Relaxed point defects in Sr2Cu2MgO2S2 (I4/mmm)

Each is one defect in a periodic cell, named by the atoms that it adds and removes. Nearby atoms may have rearranged, and its site needn't be the most stable one. Unless it was free, the lattice is the bulk crystal's, which may come from another functional.

S in place of one Cu atom (Cu17Mg9O18S19Sr18, charge +1), loosely relaxed in r2SCAN:
81
Lattice="12.0003 0 0 0 12.0003 0 6.0001 6.0001 8.7922" pbc="T T T"
O 4.002 2.024 0.001
O 7.996 2.023 0.014
O 1.996 4.002 0.033
Mg 3.997 4.018 0.009
Mg 7.998 4.017 0.013
O 9.999 4.001 0.035
O 12 6.01 0.013
O 1.997 7.996 0.041
O 9.994 7.995 0.034
O 11.997 2.002 0.092
Mg 11.998 4.012 0.097
Mg 11.997 8.011 0.063
Mg 11.996 11.986 0.062
Sr 5.992 2.02 1.609
Sr 2.013 6.009 1.626
Sr 5.987 6.048 1.552
Sr 9.967 6.01 1.623
Sr 2.129 9.928 1.579
Sr 9.836 9.92 1.575
Sr 5.989 10.01 1.564
Sr 1.981 1.986 1.667
Sr 10.01 1.99 1.666
S 11.958 11.432 2.619
S 12.001 7.884 3.004
S 3.994 4.033 3.058
S 7.985 4.029 3.056
S 11.971 4.126 3.086
S 4.026 8.007 3.067
S 7.973 8 3.075
S 4.034 12.018 3.063
S 8.012 12.02 3.072
S 12.141 12.943 3.979
Cu 5.984 4.041 4.369
Cu 10.019 4.027 4.429
Cu 13.89 3.974 4.423
Cu 3.984 5.995 4.415
Cu 7.988 5.991 4.412
Cu 12.024 6.01 4.403
Cu 5.991 8.025 4.404
Cu 9.968 8.032 4.397
Cu 14.024 8.018 4.391
Cu 12.009 9.708 4.366
Cu 4.031 9.997 4.426
Cu 7.968 9.996 4.422
Cu 6.019 12.023 4.39
Cu 7.971 14.063 4.426
Cu 4.062 14.079 4.451
Cu 9.813 12.223 4.614
Cu 14.26 12.185 4.589
S 5.994 6.04 5.736
S 9.988 6.073 5.739
S 14.008 6.071 5.749
S 10.022 10.096 5.656
S 13.98 10.067 5.666
S 6.008 14.022 5.743
S 6 10.023 5.76
S 9.833 14.172 5.892
S 14.198 14.161 5.909
Sr 12.008 12.026 7.099
Sr 12 16.021 7.137
Sr 7.988 8.018 7.224
Sr 12.005 8.033 7.193
Sr 16.014 8.016 7.224
Sr 7.964 12.011 7.22
Sr 16.052 12.004 7.226
Sr 7.948 16.049 7.196
Sr 16.069 16.059 7.198
Mg 9.995 14.01 8.667
O 11.996 14.011 8.731
Mg 13.996 14.009 8.665
O 8.013 6.022 8.762
Mg 10.003 6.025 8.756
O 11.999 6.029 8.776
Mg 13.994 6.026 8.756
O 15.981 6.022 8.758
O 11.998 10.021 8.778
O 9.997 12.01 8.754
O 13.995 12.009 8.754
O 5.994 15.989 8.783
O 10.021 16.022 8.774
O 13.969 16.02 8.773

S in place of one Mg atom (Cu18Mg8O18S19Sr18, charge +1, atomic moments summing to 0.8 μB), loosely relaxed in r2SCAN:
81
Lattice="12.0003 0 0 0 12.0003 0 6.0001 6.0001 8.7922" pbc="T T T"
O 1.916 0.004 0.002
O 5.993 -0.001 0
O 1.975 3.964 -0.001
Mg 3.987 3.989 0
O 3.981 5.999 -0.001
O 8.019 5.998 0
O 11.996 5.998 0
O 1.976 8.03 0.002
Mg 3.986 8.011 0.002
O 5.995 8.018 0.001
O 10.024 8.045 0
Mg 11.999 7.977 0.002
O 0.024 10.048 0.002
O 3.944 10.028 0.003
O 8.025 10.02 0.001
Mg 4.021 12 0.002
Sr 5.995 2.005 1.609
Sr 10 1.98 1.644
Sr 1.996 6.003 1.611
Sr 5.995 6.002 1.607
Sr 9.996 6.003 1.608
Sr 5.995 10.002 1.609
Sr 10.007 10.028 1.644
Sr 1.998 2.016 1.67
Sr 1.989 9.991 1.67
S 3.989 3.98 3.019
S 8.022 3.977 3.014
S 12.001 3.997 3.032
S 3.988 8.011 3.019
S 8.022 8.013 3.015
S 12 7.992 3.033
S 3.999 11.997 3.028
S 7.995 11.996 3.038
S 12.002 12 3.231
Cu 6.006 8.057 4.35
Cu 6.006 3.955 4.356
Cu 10.006 4.004 4.392
Cu 14 4.006 4.4
Cu 3.944 5.992 4.354
Cu 8.045 5.992 4.355
Cu 11.989 5.994 4.395
Cu 10.005 7.999 4.39
Cu 13.999 7.997 4.397
Cu 11.993 9.943 4.439
Cu 4.001 10 4.4
Cu 7.994 10.001 4.391
Cu 5.998 12.002 4.395
Cu 9.955 12.007 4.432
Cu 14.055 12.008 4.44
Cu 4.001 13.997 4.401
Cu 7.993 13.993 4.392
Cu 11.994 14.043 4.434
S 6.002 6.001 5.556
S 9.993 6.002 5.763
S 13.988 6.002 5.754
S 5.996 10.003 5.761
S 9.979 9.988 5.773
S 14.012 9.986 5.772
S 5.995 14 5.758
S 9.979 14.02 5.775
S 14.012 14.022 5.773
Sr 8.003 8.009 7.12
Sr 16.007 7.972 7.141
Sr 7.998 15.983 7.128
Sr 16.013 16.021 7.147
Sr 12.005 7.997 7.18
Sr 8.003 11.997 7.181
Sr 12.004 11.997 7.184
Sr 16 11.996 7.182
Sr 12.003 15.994 7.182
S 6.06 6.011 8.791
Mg 13.972 5.999 8.788
O 16.015 6.004 8.79
O 6.025 7.939 8.79
O 9.947 7.972 8.789
O 14.022 7.979 8.79
O 16.026 9.949 8.788
Mg 5.999 10.021 8.789
O 11.996 9.982 8.789
Mg 14.012 9.985 8.789
Mg 14.011 14.013 8.79

Sr in place of one O atom (Cu18Mg9O17S18Sr19, charge +2), loosely relaxed in r2SCAN:
81
Lattice="12.0003 0 0 0 12.0003 0 6.0001 6.0001 8.7922" pbc="T T T"
O 6 4.027 0.008
Mg 8.007 3.992 0.047
O 3.917 5.962 0.01
O 8.081 5.963 0.002
O 1.994 8 0.013
O 10.005 8 0.013
O 3.927 10.031 0.007
O 6 11.97 0.008
Mg 3.992 3.99 0.074
Mg 11.999 7.999 0.108
O 12 9.964 0.148
Mg 3.996 12.004 0.092
Mg 8.003 12.004 0.063
O 12.001 6.036 0.161
Mg 11.999 11.814 0.524
Mg 11.999 4.196 0.58
Sr 6.005 2.006 1.64
Sr 5.997 6.022 1.612
Sr 5.996 9.974 1.62
Sr 2.073 1.996 1.741
Sr 9.891 1.995 1.727
Sr 2.073 6.114 1.714
Sr 9.916 6.112 1.712
Sr 2.066 9.908 1.694
Sr 9.923 9.911 1.694
S 3.999 3.993 2.967
S 8.01 4.008 2.986
S 11.998 8.013 2.987
S 3.995 12.019 2.965
S 8.006 12.005 2.98
S 12.005 11.977 3.047
S 12.009 4.048 3.074
S 3.983 8.003 3.118
S 8.011 8.006 3.093
Cu 12 6.038 4.35
Cu 10.119 8.033 4.319
Cu 13.873 8.037 4.322
Cu 5.996 3.922 4.375
Cu 9.949 3.901 4.401
Cu 14.098 3.91 4.406
Cu 4.019 5.913 4.368
Cu 7.964 5.946 4.371
Cu 11.997 10.02 4.357
Cu 3.988 10.104 4.367
Cu 7.996 10.081 4.369
Cu 5.991 12.043 4.371
Cu 9.952 12.069 4.392
Cu 14.073 12.059 4.397
Cu 4.032 14 4.432
Cu 7.97 14.002 4.435
Cu 11.983 14 4.406
Cu 6.015 7.96 4.46
S 10.046 5.935 5.643
S 5.994 10.042 5.61
S 5.995 5.923 5.657
S 13.94 5.926 5.662
S 10.042 10.062 5.684
S 13.942 10.069 5.702
S 5.997 13.988 5.753
S 9.98 13.991 5.777
S 14.006 13.991 5.764
Sr 8.589 7.974 6.885
Sr 15.43 7.975 6.853
Sr 12 7.992 7.19
Sr 7.923 11.933 7.216
Sr 16.082 11.934 7.217
Sr 12 11.97 7.163
Sr 7.936 16.04 7.207
Sr 12 16.025 7.164
Sr 16.071 16.039 7.209
Sr 6.004 8.044 7.767
O 16.192 9.727 8.649
O 7.84 6.252 8.668
O 16.168 6.258 8.653
O 7.814 9.729 8.659
Mg 9.982 13.996 8.7
Mg 14.016 13.997 8.702
O 10.065 7.998 8.763
O 13.943 7.999 8.754
O 11.998 13.995 8.765
O 14.073 16.032 8.791

Sr in place of one O atom (Cu18Mg9O17S18Sr19, charge +4), loosely relaxed in r2SCAN:
81
Lattice="12.0003 0 0 0 12.0003 0 6.0001 6.0001 8.7922" pbc="T T T"
O 4.055 1.999 0.004
O 5.999 4.017 0.02
O 2.01 7.999 0.001
O 5.999 11.98 0.017
Mg 4.015 3.992 0.108
Mg 7.984 3.992 0.093
O 12.002 6.082 0.079
Mg 12 7.999 0.065
O 12.002 9.917 0.083
Mg 4.014 12.006 0.105
Mg 7.985 12.007 0.093
Mg 12 4.306 0.529
Mg 11.999 11.694 0.526
Sr 5.994 6.037 1.615
Sr 5.995 9.968 1.614
Sr 6.001 2 1.666
Sr 2.091 6.139 1.707
Sr 9.901 6.138 1.707
Sr 2.09 9.867 1.702
Sr 9.901 9.869 1.703
Sr 2.173 2.002 1.796
Sr 9.817 2.002 1.778
S 4.015 4.002 2.985
S 7.999 4.005 2.991
S 12.004 3.963 2.993
S 11.998 7.994 2.954
S 4.016 11.988 2.984
S 7.996 11.986 2.988
S 12.004 12.032 2.995
S 3.99 7.997 3.101
S 8.007 7.998 3.085
Cu 11.989 5.997 4.332
Cu 10.126 8.019 4.307
Cu 13.865 8.018 4.306
Cu 11.992 9.993 4.338
Cu 9.972 3.948 4.395
Cu 6.013 3.971 4.364
Cu 14.063 3.954 4.408
Cu 4.021 5.93 4.376
Cu 7.954 5.947 4.377
Cu 7.963 10.041 4.376
Cu 4.016 10.052 4.374
Cu 6.011 12.03 4.363
Cu 9.965 12.061 4.394
Cu 14.065 12.051 4.407
Cu 6.013 8.003 4.456
Cu 4.027 13.99 4.453
Cu 7.971 13.99 4.454
Cu 11.991 13.989 4.451
S 10.048 5.941 5.634
S 13.929 5.941 5.639
S 10.049 10.072 5.643
S 5.989 5.996 5.683
S 5.992 10.007 5.682
S 13.931 10.07 5.65
S 5.996 14.001 5.726
S 9.986 14.004 5.738
S 14 14.003 5.729
Sr 8.61 7.997 6.894
Sr 15.412 7.998 6.876
Sr 12.002 7.994 7.21
Sr 7.941 11.967 7.19
Sr 12.001 11.96 7.167
Sr 16.066 11.969 7.191
Sr 7.943 16.019 7.184
Sr 12.002 16.033 7.164
Sr 16.065 16.014 7.186
Sr 5.991 7.999 7.816
O 7.722 6.381 8.722
O 16.275 6.37 8.72
O 7.723 9.619 8.722
O 16.277 9.628 8.718
Mg 9.989 13.999 8.68
Mg 14.009 13.999 8.683
O 13.95 8 8.781
O 9.901 11.948 8.788
O 14.098 11.949 8.782
O 11.999 13.999 8.757
O 15.991 13.999 8.789
O 14.098 16.05 8.78
O 9.901 16.051 8.788

Sr in place of one O atom (Cu18Mg9O17S18Sr19, charge +3, atomic moments summing to 0.4 μB), loosely relaxed in r2SCAN:
81
Lattice="12.0003 0 0 0 12.0003 0 6.0001 6.0001 8.7922" pbc="T T T"
O 5.999 4.021 0.01
O 3.912 5.957 0.004
O 1.998 8 0.008
O 10 8 0.006
O 3.918 10.038 -0.001
O 5.999 11.977 0.008
Mg 4 3.992 0.089
Mg 7.999 3.992 0.067
O 12.001 6.058 0.134
Mg 11.999 8 0.095
O 12 9.945 0.125
Mg 4 12.003 0.098
Mg 7.998 12.003 0.078
Mg 12 11.763 0.518
Mg 12 4.251 0.568
Sr 6.004 2.002 1.649
Sr 5.996 6.027 1.61
Sr 5.995 9.972 1.612
Sr 9.882 1.996 1.748
Sr 2.085 6.126 1.71
Sr 9.907 6.124 1.709
Sr 2.077 9.892 1.694
Sr 9.914 9.894 1.694
Sr 2.1 1.995 1.767
S 4.008 3.995 2.977
S 8.004 3.999 2.985
S 12.005 4.017 3.046
S 11.996 8.007 2.978
S 4.005 12.001 2.978
S 8.003 11.998 2.983
S 12.005 11.988 3.031
S 3.983 7.999 3.114
S 8.009 8.001 3.09
Cu 11.993 6.024 4.341
Cu 10.119 8.027 4.315
Cu 13.868 8.03 4.317
Cu 11.994 10.008 4.346
Cu 9.944 3.913 4.407
Cu 14.096 3.919 4.415
Cu 6.008 3.952 4.367
Cu 4.02 5.911 4.373
Cu 7.962 5.938 4.374
Cu 6.014 7.99 4.436
Cu 3.995 10.08 4.371
Cu 7.991 10.059 4.372
Cu 6.006 12.047 4.361
Cu 9.948 12.068 4.4
Cu 14.078 12.057 4.411
Cu 4.026 13.994 4.443
Cu 7.978 13.996 4.446
Cu 11.984 13.995 4.423
S 10.047 5.933 5.642
S 5.995 10.025 5.629
S 13.935 5.929 5.65
S 5.992 5.983 5.665
S 10.048 10.067 5.666
S 13.937 10.068 5.677
S 5.998 13.998 5.735
S 9.984 13.993 5.77
S 14.002 13.993 5.757
Sr 8.602 7.977 6.89
Sr 15.413 7.975 6.862
Sr 11.999 7.992 7.195
Sr 7.93 11.948 7.208
Sr 12 11.965 7.163
Sr 16.075 11.952 7.208
Sr 7.939 16.033 7.199
Sr 12 16.03 7.159
Sr 16.067 16.029 7.2
Sr 5.995 8.043 7.788
O 7.802 6.29 8.683
O 16.203 6.29 8.675
O 7.781 9.697 8.682
O 16.222 9.7 8.674
Mg 9.984 13.998 8.692
Mg 14.013 13.998 8.694
O 10.057 7.999 8.783
O 13.949 7.999 8.769
O 14.087 11.957 8.788
O 11.998 13.996 8.759
O 14.081 16.038 8.784

Sr in place of one S atom (Cu18Mg9O18S17Sr19, charge +2), loosely relaxed in r2SCAN:
81
Lattice="12.0003 0 0 0 12.0003 0 6.0001 6.0001 8.7922" pbc="T T T"
O 4.002 2.008 0.001
O 9.992 3.999 0
Mg 12.001 3.984 0.045
O 9.993 7.999 0.001
Mg 12.001 8.014 0.041
Mg 3.986 12 0.041
Mg 8.016 12 0.046
O 12 5.999 0.06
O 12.001 10.061 0.148
O 1.939 12 0.15
O 6.001 12.001 0.059
O 12 1.933 0.16
O 10.066 12.001 0.158
Sr 5.999 2.02 1.621
Sr 2.196 2.204 1.642
Sr 9.802 2.195 1.646
Sr 2.014 6.005 1.619
Sr 5.997 6.003 1.609
Sr 9.981 6.003 1.622
Sr 2.203 9.794 1.633
Sr 9.799 9.807 1.642
Sr 5.996 9.987 1.619
Sr 12.004 11.994 1.923
S 12.006 3.923 3.109
S 4.033 4.026 3.107
S 7.975 4.025 3.11
S 4.034 7.966 3.109
S 7.975 7.968 3.108
S 12.004 8.071 3.108
S 3.927 11.997 3.107
S 8.076 11.996 3.111
Cu 6.005 3.959 4.42
Cu 10.016 4.045 4.428
Cu 14 4.044 4.428
Cu 3.938 5.995 4.421
Cu 8.04 5.996 4.421
Cu 11.997 5.995 4.379
Cu 10.014 7.962 4.429
Cu 13.999 7.963 4.428
Cu 6.007 8.057 4.42
Cu 4.034 10.002 4.428
Cu 7.954 10.003 4.428
Cu 12 10.222 4.415
Cu 6.002 12 4.378
Cu 10.233 12 4.42
Cu 13.78 11.999 4.417
Cu 11.999 13.765 4.42
Cu 4.036 13.988 4.429
Cu 7.952 13.986 4.429
S 5.997 6.001 5.786
S 9.995 6.003 5.807
S 14.002 6.003 5.812
S 5.995 9.996 5.81
S 9.986 9.987 5.764
S 14.012 9.987 5.767
S 5.995 14.005 5.808
S 9.984 14.015 5.766
S 14.012 14.014 5.765
Sr 8.055 8.044 7.179
Sr 12.002 7.977 7.175
Sr 15.956 8.048 7.182
Sr 7.984 11.995 7.172
Sr 12.006 11.994 7.161
Sr 16.023 11.996 7.176
Sr 8.053 15.95 7.174
Sr 15.956 15.944 7.179
Sr 12.004 16.016 7.173
Mg 6.001 5.998 8.223
Mg 10.029 10.028 8.705
Mg 13.974 10.027 8.715
Mg 10.03 13.97 8.698
Mg 13.973 13.971 8.709
O 14.001 8.008 8.79
O 8.009 10.002 8.791
O 12.001 9.996 8.776
O 9.998 11.999 8.773
O 14.005 11.999 8.778
O 8.009 13.995 8.788
O 12.002 14.002 8.774
O 10.005 15.992 8.79
O 13.999 15.991 8.79

Sr in place of one S atom (Cu18Mg9O18S17Sr19, charge +4), relaxed in r2SCAN:
81
Lattice="12.0003 0 0 0 12.0003 0 6.0001 6.0001 8.7922" pbc="T T T"
O 4.019 5.994 0.028
O 6.067 11.994 0.004
Mg 3.978 3.969 0.092
Mg 3.982 8.019 0.057
Mg 11.896 11.994 0.145
Mg 4.182 11.993 0.158
Sr 9.98 2.046 1.545
Sr 9.967 6.01 1.527
Sr 9.97 9.947 1.526
Sr 2 6.01 1.614
Sr 6.012 6.004 1.637
Sr 6.078 9.949 1.626
Sr 6.07 2.036 1.653
Sr 1.955 2.088 1.695
Sr 1.961 9.904 1.676
O 12.587 11.992 1.972
S 11.951 4.12 2.847
S 11.925 7.909 2.783
S 4.184 11.963 2.838
S 8.012 11.984 2.753
S 8.011 7.972 2.946
S 4.028 4.014 2.961
S 8.019 4.012 2.959
S 4.038 7.978 2.956
Sr 11.985 11.968 4.09
Cu 9.943 4.255 4.283
Cu 4.142 9.877 4.341
Cu 6.035 4.072 4.368
Cu 14.201 4.098 4.432
Cu 4.089 5.99 4.364
Cu 7.982 6.01 4.35
Cu 11.995 6.121 4.37
Cu 6.022 7.942 4.371
Cu 9.903 7.854 4.353
Cu 7.942 9.803 4.378
Cu 6.309 11.996 4.374
Cu 4.114 14.182 4.388
Cu 7.967 14.175 4.382
Cu 14.282 7.922 4.471
Cu 14.818 12.037 4.52
Cu 12.07 9.133 4.559
Cu 9.175 11.983 4.57
Cu 11.995 14.797 4.562
S 10.07 10.033 5.544
S 13.949 10.063 5.524
S 13.931 13.93 5.523
S 10.066 13.921 5.551
S 6.052 6.003 5.72
S 13.975 6.003 5.694
S 6.022 10.027 5.678
S 6.018 13.965 5.659
S 9.98 6.012 5.776
Sr 8.019 15.858 7.038
Sr 16.055 7.964 7.14
Sr 8.013 8.13 7.062
Sr 16.054 16.03 7.125
Sr 12 7.939 7.249
Sr 16.081 11.986 7.181
Sr 12 16.064 7.224
Sr 7.994 11.984 7.259
Sr 11.947 11.983 7.324
O 6.145 7.938 8.65
O 6.148 16.053 8.629
O 14.021 8.008 8.717
Mg 14.003 9.991 8.746
O 16.02 9.959 8.706
O 5.999 11.996 8.738
O 13.987 11.994 8.717
Mg 6.021 14.009 8.733
O 8.013 13.975 8.734
Mg 14.001 13.998 8.71
O 16.018 14.032 8.679
O 11.969 14.055 8.749
O 14.02 15.984 8.698
Mg 14.033 5.997 8.784
O 15.988 5.997 8.786
O 9.817 7.879 8.779
O 11.967 9.932 8.775
Mg 6.02 9.984 8.759
O 8.009 10.013 8.763
O 9.817 16.11 8.754

Sr in place of one S atom (Cu18Mg9O18S17Sr19, charge -2), relaxed in r2SCAN:
81
Lattice="12.0003 0 0 0 12.0003 0 6.0001 6.0001 8.7922" pbc="T T T"
O 10.038 0.008 0.011
O 7.98 2.003 0.034
O 11.993 1.963 0.011
O 1.999 4.014 0.049
O 9.998 4.02 0.033
Mg 12 3.995 0.034
O 10.001 7.981 0.05
O 7.987 10.002 0.049
O 11.992 10.042 0.024
O 1.959 12.009 0.024
Mg 8.006 12.001 0.033
O 4.019 2 0.05
O 1.995 7.989 0.069
Mg 12 8.005 0.053
O 4.011 10.005 0.068
Mg 3.996 12.001 0.052
Sr 5.997 6.003 1.518
Sr 6.004 2.022 1.638
Sr 9.829 2.172 1.645
Sr 2.011 5.997 1.643
Sr 9.978 5.997 1.639
Sr 6.004 9.99 1.642
Sr 2.175 2.176 1.67
Sr 2.179 9.821 1.7
Sr 9.824 9.824 1.671
Sr 12 12 1.865
S 12.007 4.069 3.036
S 7.931 11.994 3.036
S 4.029 4.011 3.139
S 7.991 4.009 3.136
S 12.001 7.878 3.058
S 4.029 7.972 3.147
S 7.99 7.972 3.139
S 4.122 11.999 3.058
Cu 11.99 10.219 4.044
Cu 10.22 12.014 4.037
Cu 13.781 12.009 4.044
Cu 11.985 13.779 4.036
Cu 6.017 3.917 4.434
Cu 3.884 5.984 4.42
Cu 8.079 5.984 4.435
Cu 11.971 5.952 4.423
Cu 6.018 8.117 4.419
Cu 6.048 12.028 4.423
Cu 10.107 3.86 4.459
Cu 13.904 3.903 4.461
Cu 10.097 8.121 4.46
Cu 13.904 8.087 4.466
Cu 3.913 10.098 4.466
Cu 8.096 10.099 4.463
Cu 3.878 13.904 4.46
Cu 8.137 13.893 4.46
S 5.994 6.006 5.749
S 9.992 5.997 5.812
S 13.992 6 5.815
S 6 10.008 5.815
S 6.002 14.008 5.813
S 9.897 9.914 5.976
S 14.087 9.913 5.953
S 9.895 14.104 6.014
S 14.086 14.103 5.976
Sr 11.997 12.004 6.922
Sr 8.043 8.028 7.199
Sr 11.997 7.978 7.171
Sr 15.962 8.039 7.182
Sr 7.986 12.002 7.183
Sr 16.022 12.003 7.171
Sr 8.033 15.969 7.219
Sr 11.998 16.015 7.182
Sr 15.972 15.957 7.198
Mg 5.996 6.004 8.19
Mg 10.018 10.02 8.665
Mg 13.978 10.023 8.655
Mg 10.015 13.985 8.679
Mg 13.98 13.983 8.666
O 12.002 6.001 8.784
O 11.999 10.001 8.761
O 5.999 11.999 8.784
O 9.993 12.002 8.778
O 13.999 12.002 8.761
O 11.999 14.008 8.778

Sr in place of one S atom (Cu18Mg9O18S17Sr19, charge +1, atomic moments summing to 0.6 μB), loosely relaxed in r2SCAN:
81
Lattice="12.0003 0 0 0 12.0003 0 6.0001 6.0001 8.7922" pbc="T T T"
O 4.007 2.002 0.017
O 7.997 2.013 0.007
O 2.003 4.006 0.016
O 9.988 4.003 0.008
Mg 11.998 3.987 0.044
O 12 5.999 0.044
O 2.012 7.992 0.006
O 9.998 7.993 0.018
Mg 12.002 8.012 0.043
O 4.008 9.988 0.005
O 7.994 9.997 0.017
Mg 3.989 11.998 0.041
O 6.001 12.001 0.043
Mg 8.013 12.002 0.043
O 11.994 1.944 0.133
O 12.004 10.052 0.126
O 1.948 11.995 0.126
O 10.056 12.006 0.132
Sr 5.988 2.019 1.625
Sr 2.011 5.995 1.623
Sr 5.995 6.004 1.588
Sr 9.982 6.013 1.627
Sr 2.195 9.805 1.642
Sr 6.005 9.989 1.622
Sr 2.186 2.195 1.661
Sr 9.813 2.185 1.653
Sr 9.805 9.814 1.662
Sr 12.002 11.997 1.955
S 4.028 4.019 3.128
S 7.971 4.029 3.102
S 11.998 3.974 3.1
S 4.038 7.962 3.106
S 7.981 7.973 3.128
S 12.009 8.012 3.099
S 3.988 11.992 3.099
S 8.024 12.003 3.099
Cu 11.936 10.192 4.332
Cu 10.209 11.924 4.337
Cu 13.812 12.065 4.331
Cu 12.077 13.789 4.337
Cu 6.005 3.95 4.427
Cu 10.012 4.028 4.432
Cu 3.926 5.993 4.427
Cu 8.044 5.997 4.428
Cu 11.997 5.988 4.373
Cu 13.997 7.978 4.433
Cu 6.009 8.072 4.427
Cu 4.02 10.005 4.433
Cu 6.011 12 4.373
Cu 7.97 13.988 4.433
Cu 13.976 4.006 4.456
Cu 10.037 8.003 4.459
Cu 7.993 10.028 4.457
Cu 3.997 13.963 4.46
S 14 10 5.743
S 9.997 14.003 5.745
S 5.996 6.002 5.792
S 9.991 5.996 5.813
S 14.002 6.009 5.82
S 5.99 9.996 5.82
S 6.003 14.008 5.815
S 9.943 9.949 5.864
S 14.052 14.057 5.864
Sr 12.008 11.994 7.108
Sr 8.043 8.031 7.2
Sr 12.002 7.977 7.173
Sr 15.952 8.049 7.184
Sr 7.985 11.996 7.17
Sr 16.023 11.997 7.175
Sr 8.053 15.947 7.179
Sr 12.004 16.015 7.169
Sr 15.969 15.957 7.2
Mg 6.001 5.999 8.244
Mg 10.022 10.021 8.683
Mg 13.972 10.029 8.717
Mg 10.032 13.968 8.704
Mg 13.979 13.978 8.686
O 12 9.998 8.771
O 9.999 11.998 8.767
O 14.003 12 8.772
O 12.002 14.001 8.768

Sr in place of one S atom (Cu18Mg9O18S17Sr19, charge +3, atomic moments summing to 0.3 μB), relaxed in r2SCAN:
81
Lattice="12.0003 0 0 0 12.0003 0 6.0001 6.0001 8.7922" pbc="T T T"
O 5.997 3.969 0.017
Mg 8.024 3.986 0.022
O 4.022 5.993 0.038
Mg 4.084 11.997 0.028
Mg 3.993 3.976 0.118
Mg 3.997 8.012 0.066
Mg 11.944 11.996 0.063
Sr 10.047 1.978 1.541
Sr 10.03 10.013 1.508
Sr 1.94 2.006 1.645
Sr 6.042 2.011 1.629
Sr 2.004 6.014 1.626
Sr 9.984 6.016 1.55
Sr 1.951 9.988 1.607
Sr 6.041 9.975 1.59
Sr 6.017 6.006 1.664
O 12.26 11.998 2.013
S 11.949 7.944 2.74
S 7.989 11.978 2.737
S 4.122 11.974 2.826
S 11.968 4.119 2.859
S 4.029 7.993 2.948
S 8.013 7.984 2.929
S 4.026 3.997 2.96
S 8.028 4.004 2.95
Sr 11.975 11.939 4.171
Cu 9.956 4.236 4.269
Cu 4.174 9.888 4.313
Cu 6.039 4.052 4.367
Cu 14.191 4.063 4.405
Cu 4.076 5.985 4.371
Cu 7.993 6.009 4.362
Cu 12 6.286 4.408
Cu 9.861 7.9 4.374
Cu 6.026 7.953 4.37
Cu 7.939 9.793 4.385
Cu 6.325 11.99 4.399
Cu 4.131 14.122 4.352
Cu 7.977 14.193 4.397
Cu 14.279 7.926 4.458
Cu 12.065 9.104 4.561
Cu 9.149 11.983 4.562
Cu 14.807 11.992 4.553
Cu 11.999 14.777 4.561
S 13.936 13.92 5.535
S 10.064 10.034 5.552
S 13.946 10.042 5.551
S 10.068 13.906 5.552
S 6.039 6.006 5.691
S 10.013 6.018 5.741
S 13.976 5.989 5.672
S 6.028 10.026 5.686
S 6.025 13.964 5.663
Sr 16.043 7.982 7.137
Sr 8.018 8.071 7.115
Sr 8.03 15.915 7.079
Sr 16.045 16.012 7.111
Sr 16.077 11.981 7.206
Sr 12.008 16.044 7.218
Sr 12.006 7.97 7.27
Sr 8.008 11.977 7.274
Sr 11.983 11.981 7.358
O 6.095 7.977 8.65
O 6.1 16.019 8.625
Mg 14.025 5.997 8.749
O 15.994 5.996 8.687
O 14.024 8.003 8.726
O 16.024 9.97 8.729
O 6.01 11.997 8.742
Mg 6.025 14.007 8.734
O 8.02 13.984 8.734
O 16.02 14.022 8.683
O 9.928 16.038 8.743
O 14.019 15.991 8.693
O 12.032 5.993 8.764
O 9.927 7.955 8.776
Mg 6.022 9.989 8.781
O 8.014 10.004 8.79
O 14.01 11.995 8.753
O 11.997 14.021 8.768
Mg 14.018 14.005 8.763

Sr in place of one S atom (Cu18Mg9O18S17Sr19, charge -1, atomic moments summing to 0.6 μB), loosely relaxed in r2SCAN:
81
Lattice="12.0003 0 0 0 12.0003 0 6.0001 6.0001 8.7922" pbc="T T T"
O 4.016 1.999 0.041
O 7.989 2.01 0.019
O 1.996 4.013 0.041
O 9.99 4.011 0.019
Mg 11.996 3.993 0.025
O 11.997 5.999 0.006
O 2.003 7.992 0.04
O 10.002 7.985 0.041
Mg 12.002 8.008 0.043
O 4.008 9.997 0.04
O 7.988 10.004 0.041
Mg 3.993 11.999 0.042
O 6.001 12.003 0.007
Mg 8.008 12.005 0.026
O 11.988 1.958 0.05
O 12 10.045 0.055
O 1.955 12.001 0.055
O 10.042 12.012 0.05
Sr 5.994 6.006 1.535
Sr 5.997 2.023 1.628
Sr 2.008 5.995 1.628
Sr 9.978 6.005 1.628
Sr 6.006 9.992 1.628
Sr 2.175 2.181 1.659
Sr 9.827 2.174 1.654
Sr 2.185 9.815 1.68
Sr 9.819 9.825 1.659
Sr 12.004 11.996 1.908
S 4.028 4.014 3.132
S 7.979 4.021 3.115
S 11.989 4.037 3.072
S 12.011 7.921 3.073
S 4.035 7.965 3.128
S 7.987 7.973 3.131
S 4.08 11.989 3.074
S 7.964 12.012 3.072
Cu 11.921 10.174 4.115
Cu 10.201 11.89 4.117
Cu 13.828 12.081 4.114
Cu 12.113 13.8 4.115
Cu 6.013 3.931 4.431
Cu 3.887 5.984 4.417
Cu 8.064 5.988 4.432
Cu 11.974 5.97 4.403
Cu 13.944 8.039 4.45
Cu 6.017 8.113 4.416
Cu 3.958 10.055 4.45
Cu 6.031 12.024 4.402
Cu 10.059 3.93 4.452
Cu 13.936 3.932 4.46
Cu 10.065 8.086 4.46
Cu 8.068 10.065 4.46
Cu 3.914 13.936 4.46
Cu 8.069 13.941 4.454
S 5.992 6.007 5.761
S 9.988 5.999 5.812
S 13.994 6.004 5.818
S 5.995 10.006 5.817
S 14.042 9.956 5.846
S 6.001 14.011 5.813
S 9.94 14.061 5.892
S 9.896 9.912 5.964
S 14.087 14.104 5.965
Sr 12.002 11.999 6.974
Sr 8.036 8.022 7.201
Sr 11.996 7.984 7.167
Sr 15.953 8.048 7.175
Sr 7.99 12 7.174
Sr 16.016 12.004 7.167
Sr 8.044 15.958 7.2
Sr 12 16.011 7.174
Sr 15.977 15.965 7.202
Mg 5.996 6.004 8.212
Mg 10.016 10.019 8.66
Mg 13.974 10.027 8.668
Mg 10.023 13.978 8.676
Mg 13.981 13.984 8.661
O 11.998 10.004 8.758
O 9.997 12.001 8.767
O 13.997 12.002 8.758
O 12 14.003 8.767
